Relaxed structures: Fm-3m SnF3(100) on P-43m Cu3TaTe4(100)

2 cells of SnF3(100) on 2 of Cu3TaTe4(100), with [011] along [001]; the film is strained by −3.8% and −3.8% in the plane and +0.0% along its normal. The learned potential PET-MAD placed the film on the substrate, for up to three pairs of terminations. DFT then relaxed up to 6 Å on each side of the interface, with the rest of the substrate held and the rest of the film rigid, and the same atoms of each slab alone.

The interface (24 Cu, 60 F, 20 Sn, 8 Ta and 32 Te atoms), relaxed in r2SCAN+rVV10:
144
Lattice="0 5.9073 0 -11.8146 0 0 0 0 57.6" pbc="T T F"
Cu -2.958 2.953 7.004
Te -10.353 1.448 8.026
Te -7.371 4.463 8.032
Te -4.544 1.391 8.075
Te -1.373 4.515 8.075
Cu -11.797 2.9 9.593
Ta -8.864 2.954 9.567
Cu -5.928 3.001 9.595
Ta -2.958 2.953 9.633
Cu -8.869 5.906 9.582
Cu -2.961 5.907 9.594
Te -7.33 1.423 11.121
Te -1.429 1.41 11.134
Te -10.402 4.48 11.124
Te -4.487 4.492 11.137
Cu -8.861 2.954 12.543
Cu -2.954 2.954 12.543
Te -10.391 1.424 13.967
Te -4.484 1.424 13.967
Te -7.331 4.484 13.967
Te -1.424 4.484 13.967
Cu -8.861 0 15.497
Cu -2.954 0 15.497
Ta -8.861 2.954 15.497
Cu -5.907 2.954 15.497
Ta -2.954 2.954 15.497
Cu 0 2.954 15.497
Te -7.331 1.424 17.027
Te -1.424 1.424 17.027
Te -10.391 4.484 17.027
Te -4.484 4.484 17.027
Cu -8.861 2.954 18.451
Cu -2.954 2.954 18.451
Te -10.391 1.424 19.875
Te -4.484 1.424 19.875
Te -7.331 4.484 19.875
Te -1.424 4.484 19.875
Cu -8.861 0 21.404
Cu -2.954 0 21.404
Ta -8.861 2.954 21.404
Cu -5.907 2.954 21.404
Ta -2.954 2.954 21.404
Cu 0 2.954 21.404
Te -7.331 1.424 22.934
Te -1.424 1.424 22.934
Te -10.391 4.484 22.934
Te -4.484 4.484 22.934
Cu -8.861 2.954 24.358
Cu -2.954 2.954 24.358
Te -10.41 1.423 25.746
Te -4.48 1.429 25.81
Te -7.308 4.479 25.754
Te -1.438 4.494 25.794
Cu -8.85 0.009 27.244
Cu -0.02 2.925 27.3
Ta -8.868 2.956 27.252
Cu -5.879 3.001 27.336
Cu -2.946 0.012 27.36
Ta -2.952 2.967 27.35
Te -7.32 1.403 28.796
Te -10.421 4.542 28.758
Te -1.452 1.474 28.886
Te -4.44 4.461 28.921
Cu -8.75 3.12 29.96
F -1.128 4.463 30.653
F -7.218 4.233 30.868
F -5.754 0.592 31.983
F -8.623 0.392 32.142
F -2.532 0.585 32.122
F -11.48 0.687 32.079
Sn -3.997 2.365 32.146
Sn -9.889 2.288 32.21
Sn -1.067 5.171 32.417
Sn -7.052 5.143 32.583
F -11.458 3.834 32.947
F -2.429 3.791 33.002
F -5.57 3.929 33.141
F -8.337 3.776 33.302
F -7.069 0.103 34.33
F -9.903 1.746 34.3
F -3.946 1.784 34.314
F -1.059 5.817 34.26
F -11.483 0.722 36.327
F -5.576 0.722 36.327
Sn -9.837 1.807 36.338
Sn -3.93 1.807 36.338
F -8.181 2.882 36.334
F -2.273 2.882 36.334
F -10.884 3.46 36.266
F -4.977 3.46 36.266
Sn -6.878 4.748 36.333
Sn -0.971 4.748 36.333
F -8.786 0.149 36.397
F -2.878 0.149 36.397
F -9.869 1.849 38.314
F -3.961 1.849 38.314
F -6.853 4.709 38.696
F -0.945 4.709 38.696
F -7.931 0.506 40.608
F -2.023 0.506 40.608
Sn -9.832 1.794 40.675
Sn -3.925 1.794 40.675
F -11.739 3.103 40.739
F -5.832 3.103 40.739
F -8.53 3.675 40.669
F -2.622 3.675 40.669
Sn -6.883 4.761 40.68
Sn -0.976 4.761 40.68
F -11.134 5.835 40.676
F -5.227 5.835 40.676
F -6.915 4.803 42.656
F -1.008 4.803 42.656
F -9.806 1.756 43.038
F -3.899 1.756 43.038
F -10.884 3.46 44.95
F -4.977 3.46 44.95
F -11.483 0.722 45.01
F -5.576 0.722 45.01
Sn -9.837 1.807 45.021
Sn -3.93 1.807 45.021
F -8.181 2.882 45.018
F -2.273 2.882 45.018
Sn -6.878 4.748 45.017
Sn -0.971 4.748 45.017
F -8.786 0.149 45.08
F -2.878 0.149 45.08
F -9.816 1.877 47.042
F -3.909 1.877 47.042
F -6.682 3.596 47.05
F -0.774 3.596 47.05
F -8.08 5.706 48.138
F -2.172 5.706 48.138
F -11.205 5.634 48.222
F -5.298 5.634 48.222
Sn -6.739 4.372 48.863
Sn -0.832 4.372 48.863
Sn -9.687 1.24 49.14
Sn -3.78 1.24 49.14
F -8.222 3.086 49.232
F -2.315 3.086 49.232
F -11.281 2.992 49.338
F -5.374 2.992 49.338
F -6.782 5.238 50.572
F -0.875 5.238 50.572

The strained slab of Fm-3m SnF3(100) alone (60 F and 20 Sn atoms), relaxed in r2SCAN+rVV10:
80
Lattice="0 5.9073 0 -11.8146 0 0 0 0 33.6" pbc="T T F"
F -0.524 4.511 6.897
F -6.447 4.612 6.888
F -8.596 0.109 8.227
F -2.628 0.128 8.198
F -8.607 3.162 8.181
F -2.745 3.184 8.203
Sn -10.373 1.616 8.355
Sn -4.46 1.617 8.353
Sn -7.263 4.575 8.611
Sn -1.35 4.56 8.615
F -5.955 3.164 9.233
F -11.808 0.004 9.266
F -5.95 0.042 9.292
F -0.097 3.126 9.281
F -9.775 1.664 10.434
F -3.866 1.661 10.434
F -8.017 4.548 10.42
F -2.113 4.592 10.42
F -10.87 3.39 12.391
F -4.963 3.39 12.391
F -8.771 0.08 12.522
F -2.864 0.08 12.522
F -11.469 0.652 12.452
F -5.562 0.652 12.452
Sn -9.823 1.738 12.463
Sn -3.915 1.738 12.463
F -8.166 2.812 12.459
F -2.259 2.812 12.459
Sn -6.864 4.679 12.458
Sn -0.957 4.679 12.458
F -9.854 1.78 14.439
F -3.947 1.78 14.439
F -6.838 4.64 14.821
F -0.931 4.64 14.821
F -7.916 0.437 16.733
F -2.009 0.437 16.733
Sn -9.818 1.725 16.8
Sn -3.91 1.725 16.8
F -8.515 3.606 16.794
F -2.608 3.606 16.794
Sn -6.869 4.692 16.805
Sn -0.962 4.692 16.805
F -11.12 5.766 16.801
F -5.213 5.766 16.801
F -11.725 3.034 16.864
F -5.818 3.034 16.864
F -6.901 4.734 18.781
F -0.993 4.734 18.781
F -9.792 1.686 19.163
F -3.884 1.686 19.163
F -11.469 0.652 21.136
F -5.562 0.652 21.136
Sn -9.823 1.738 21.147
Sn -3.915 1.738 21.147
F -8.166 2.812 21.143
F -2.259 2.812 21.143
F -10.87 3.39 21.075
F -4.963 3.39 21.075
Sn -6.864 4.679 21.142
Sn -0.957 4.679 21.142
F -8.771 0.08 21.206
F -2.864 0.08 21.206
F -9.801 1.808 23.168
F -3.894 1.808 23.168
F -6.667 3.527 23.175
F -0.76 3.527 23.175
F -11.191 5.565 24.347
F -8.065 5.637 24.263
F -5.283 5.565 24.347
F -2.158 5.637 24.263
Sn -6.724 4.302 24.988
Sn -0.817 4.302 24.988
Sn -9.673 1.17 25.265
Sn -3.766 1.17 25.265
F -8.208 3.016 25.357
F -2.3 3.016 25.357
F -11.267 2.922 25.463
F -5.359 2.922 25.463
F -6.768 5.169 26.697
F -0.86 5.169 26.697
